Relaxed structures from a DFT study of AlI adsorbed on Al/Ni-terminated NiAl(110) precovered with 10.7 O per nm²

They can include metastable forms and reference structures, such as a clean host or a free molecule. Learned potentials proposed many of the starting structures, and made any amorphous part.

A slab (Al33INi32O10), relaxed in rev-vdW-DF2 with the first 32 atoms held:
76
Lattice="9.9787 0 0 -3.3262 9.408 0 0 0 25" pbc="T T F"
Ni 0 0 6
Al 2.495 0 6
Ni 4.989 0 6
Al 7.484 0 6
Al -0.832 2.352 6
Ni 1.663 2.352 6
Al 4.158 2.352 6
Ni 6.652 2.352 6
Ni -1.663 4.704 6
Al 0.832 4.704 6
Ni 3.326 4.704 6
Al 5.821 4.704 6
Al -2.495 7.056 6
Ni 0 7.056 6
Al 2.495 7.056 6
Ni 4.989 7.056 6
Al 0.832 1.176 8.037
Ni 3.326 1.176 8.037
Al 5.821 1.176 8.037
Ni 8.316 1.176 8.037
Ni 0 3.528 8.037
Al 2.495 3.528 8.037
Ni 4.989 3.528 8.037
Al 7.484 3.528 8.037
Al -0.832 5.88 8.037
Ni 1.663 5.88 8.037
Al 4.158 5.88 8.037
Ni 6.653 5.88 8.037
Ni -1.663 8.232 8.037
Al 0.832 8.232 8.037
Ni 3.326 8.232 8.037
Al 5.821 8.232 8.037
Al 2.488 0.008 9.993
Al -0.831 2.352 10.022
Al 4.158 2.352 10.005
Al 0.842 4.72 9.998
Al 5.828 4.696 9.994
Al -2.495 7.056 10.009
Al 4.148 9.392 9.997
Ni 6.653 2.297 10.149
Ni 1.663 2.407 10.149
Ni -1.612 4.722 10.149
Ni 3.31 4.733 10.099
Ni 0.033 7.051 10.099
Al 2.495 7.056 10.079
Ni 4.957 7.061 10.099
Ni 1.68 9.379 10.099
Ni 6.601 9.39 10.151
Ni 3.276 1.152 11.839
Ni 5.04 3.551 11.839
Ni 6.641 5.815 11.838
Ni -1.65 8.297 11.838
Ni 8.293 1.145 11.852
Ni 0.022 3.559 11.852
Ni 1.622 5.821 11.907
Ni 3.368 8.291 11.906
Al 0.897 1.131 12.276
Al 7.418 3.572 12.276
Al 4.186 5.86 12.444
Al 0.804 8.253 12.444
Al 5.654 1.47 13.095
Al 2.662 3.234 13.095
Al -1.166 5.939 13.085
Al 6.156 8.173 13.085
O 2.869 4.963 13.263
O 0.395 6.71 13.258
O 4.595 7.403 13.258
O 2.121 9.149 13.263
O 9.522 0.542 13.476
O 7.315 2.102 13.481
O 4.158 2.352 13.547
O 1.001 2.602 13.48
O -1.206 4.162 13.476
O -2.495 7.055 13.54
Al -0.832 2.352 14.178
I -0.83 2.354 16.661

A slab (Al33INi32O10), relaxed in rev-vdW-DF2 with the first 32 atoms held:
76
Lattice="9.9787 0 0 -3.3262 9.408 0 0 0 25" pbc="T T F"
Ni 0 0 6
Al 2.495 0 6
Ni 4.989 0 6
Al 7.484 0 6
Al -0.832 2.352 6
Ni 1.663 2.352 6
Al 4.158 2.352 6
Ni 6.652 2.352 6
Ni -1.663 4.704 6
Al 0.832 4.704 6
Ni 3.326 4.704 6
Al 5.821 4.704 6
Al -2.495 7.056 6
Ni 0 7.056 6
Al 2.495 7.056 6
Ni 4.989 7.056 6
Al 0.832 1.176 8.037
Ni 3.326 1.176 8.037
Al 5.821 1.176 8.037
Ni 8.316 1.176 8.037
Ni 0 3.528 8.037
Al 2.495 3.528 8.037
Ni 4.989 3.528 8.037
Al 7.484 3.528 8.037
Al -0.832 5.88 8.037
Ni 1.663 5.88 8.037
Al 4.158 5.88 8.037
Ni 6.653 5.88 8.037
Ni -1.663 8.232 8.037
Al 0.832 8.232 8.037
Ni 3.326 8.232 8.037
Al 5.821 8.232 8.037
Al 4.129 2.289 9.945
Al -2.449 7.098 9.927
Al -0.829 2.365 9.982
Al 0.826 4.708 10.042
Al -0.806 9.399 10.015
Al 4.173 9.372 10.015
Ni 6.689 2.336 10.147
Ni 1.638 2.382 10.116
Ni 3.335 4.689 10.147
Al 5.821 4.708 10.064
Ni 8.298 4.696 10.125
Ni 0.08 7.037 10.13
Al 2.537 7.035 10.066
Ni 4.997 7.022 10.116
Ni 1.691 9.367 10.149
Ni 0.016 0.011 10.175
Ni 8.423 1.145 11.809
Ni 4.897 3.215 11.809
Ni 6.938 6.067 11.816
Ni 3.446 1.069 11.922
Ni -0.002 3.444 11.888
Ni 1.715 5.807 11.923
Ni 3.546 8.136 11.923
Ni -1.634 8.239 11.852
Al 0.937 1.123 12.356
Al 5.942 1.12 12.444
Al 2.502 3.481 12.412
Al 7.299 3.651 12.383
Al 0.881 8.162 12.461
Al 4.487 5.718 12.784
O 5.901 4.63 13.025
Al -1.032 5.892 13.164
O 2.255 8.992 13.244
O 2.255 1.941 13.267
O 2.995 4.94 13.288
O 0.527 6.639 13.329
Al 6.304 8.229 13.274
O 7.27 2.034 13.377
O 4.795 7.358 13.383
O -1.174 4.073 13.492
O -2.29 7.125 13.61
O 9.676 0.602 13.709
Al 8.865 2.234 14.225
I -0.817 2.535 16.656

A slab (Al32Ni32O10), relaxed in rev-vdW-DF2 with the first 32 atoms held:
74
Lattice="9.9787 0 0 -3.3262 9.408 0 0 0 25" pbc="T T F"
Ni 0 0 6
Al 2.495 0 6
Ni 4.989 0 6
Al 7.484 0 6
Al -0.832 2.352 6
Ni 1.663 2.352 6
Al 4.158 2.352 6
Ni 6.652 2.352 6
Ni -1.663 4.704 6
Al 0.832 4.704 6
Ni 3.326 4.704 6
Al 5.821 4.704 6
Al -2.495 7.056 6
Ni 0 7.056 6
Al 2.495 7.056 6
Ni 4.989 7.056 6
Al 0.832 1.176 8.037
Ni 3.326 1.176 8.037
Al 5.821 1.176 8.037
Ni 8.316 1.176 8.037
Ni 0 3.528 8.037
Al 2.495 3.528 8.037
Ni 4.989 3.528 8.037
Al 7.484 3.528 8.037
Al -0.832 5.88 8.037
Ni 1.663 5.88 8.037
Al 4.158 5.88 8.037
Ni 6.653 5.88 8.037
Ni -1.663 8.232 8.037
Al 0.832 8.232 8.037
Ni 3.326 8.232 8.037
Al 5.821 8.232 8.037
Al 2.495 0.001 9.97
Al 7.484 0 10.022
Al 4.158 2.352 10.023
Al 0.832 4.704 10.023
Al 5.82 4.703 9.97
Al -2.495 7.056 10.025
Ni 9.944 0.013 10.105
Ni 6.677 2.323 10.105
Al -0.831 2.352 10.064
Ni 1.638 2.381 10.104
Ni -1.628 4.69 10.104
Ni 3.291 4.718 10.104
Ni 0.025 7.027 10.105
Al 2.495 7.056 10.064
Ni 4.965 7.085 10.105
Ni 1.699 9.394 10.105
Ni 3.269 1.094 11.815
Ni 5.047 3.61 11.815
Ni 6.593 5.795 11.815
Ni -1.603 8.317 11.815
Ni 8.289 1.139 11.903
Ni 0.027 3.565 11.904
Ni 1.638 5.844 11.904
Ni 3.352 8.268 11.903
Al 0.862 1.155 12.411
Al 7.454 3.549 12.411
Al 4.187 5.859 12.411
Al 0.803 8.254 12.412
Al 5.545 1.371 13.082
Al 2.771 3.333 13.082
Al -1.106 6.075 13.076
Al 6.097 8.037 13.076
O 9.526 0.345 13.286
O 7.129 2.041 13.288
O 1.187 2.663 13.287
O -1.21 4.359 13.285
O 2.874 5.049 13.289
O 0.476 6.746 13.287
O 4.514 7.368 13.286
O 2.117 9.063 13.289
O 4.158 2.352 13.542
O -2.495 7.055 13.536
